Relaxed crystal structures

SrBe2As2 (I4/mmm), relaxed in r2SCAN+rVV10:
{"group": "I4/mmm", "cell": {"a": 3.78, "c": 12.818}, "sites": [["Sr", "2a", 0, 0, 0], ["Be", "4d", 0, 0.5, 0.25], ["As", "4e", 0, 0, 0.3546]]}

SrCu2As2 (I4/mmm), relaxed in r2SCAN+rVV10:
{"group": "I4/mmm", "cell": {"a": 4.159, "c": 10.814}, "sites": [["Sr", "2a", 0, 0, 0], ["Cu", "4d", 0, 0.5, 0.25], ["As", "4e", 0, 0, 0.3705]]}

SrCu2As2 (I4/mmm), relaxed in r2SCANh:
{"group": "I4/mmm", "cell": {"a": 4.235, "c": 10.498}, "sites": [["Sr", "2a", 0, 0, 0], ["Cu", "4d", 0, 0.5, 0.25], ["As", "4e", 0, 0, 0.373]]}

SrPd2Sb2 (I4/mmm), relaxed in r2SCAN+rVV10:
{"group": "I4/mmm", "cell": {"a": 4.62, "c": 10.974}, "sites": [["Sr", "2a", 0, 0, 0], ["Pd", "4d", 0, 0.5, 0.25], ["Sb", "4e", 0, 0, 0.3693]]}

SrPt2As2 (P21/c), relaxed in r2SCAN+rVV10:
{"group": "P2_1/c", "cell": {"a": 9.898, "b": 4.498, "c": 8.871, "beta": 90.73}, "sites": [["Sr", "4e", 0.2466, 0.2387, 0.1271], ["Pt", "4e", 0.1194, 0.7468, 0.3741], ["Pt", "4e", 0.4988, 0.6689, 0.1421], ["As", "4e", -0.0009, 0.7444, 0.1232], ["As", "4e", 0.3718, 0.6989, 0.3873]]}

SrCu2Sb2 (P4/nmm), relaxed in r2SCAN+rVV10:
{"group": "P4/nmm", "origin": 2, "cell": {"a": 4.533, "c": 10.747}, "sites": [["Sr", "2c", 0.25, 0.25, 0.2376], ["Cu", "2a", 0.75, 0.25, 0], ["Cu", "2c", 0.25, 0.25, 0.6331], ["Sb", "2b", 0.75, 0.25, 0.5], ["Sb", "2c", 0.25, 0.25, 0.8707]]}

SrAg2Bi2 (P4/nmm), relaxed in r2SCAN+rVV10:
{"group": "P4/nmm", "origin": 2, "cell": {"a": 4.754, "c": 12.321}, "sites": [["Sr", "2c", 0.25, 0.25, 0.2358], ["Ag", "2a", 0.75, 0.25, 0], ["Ag", "2c", 0.25, 0.25, 0.6418], ["Bi", "2b", 0.75, 0.25, 0.5], ["Bi", "2c", 0.25, 0.25, 0.8644]]}
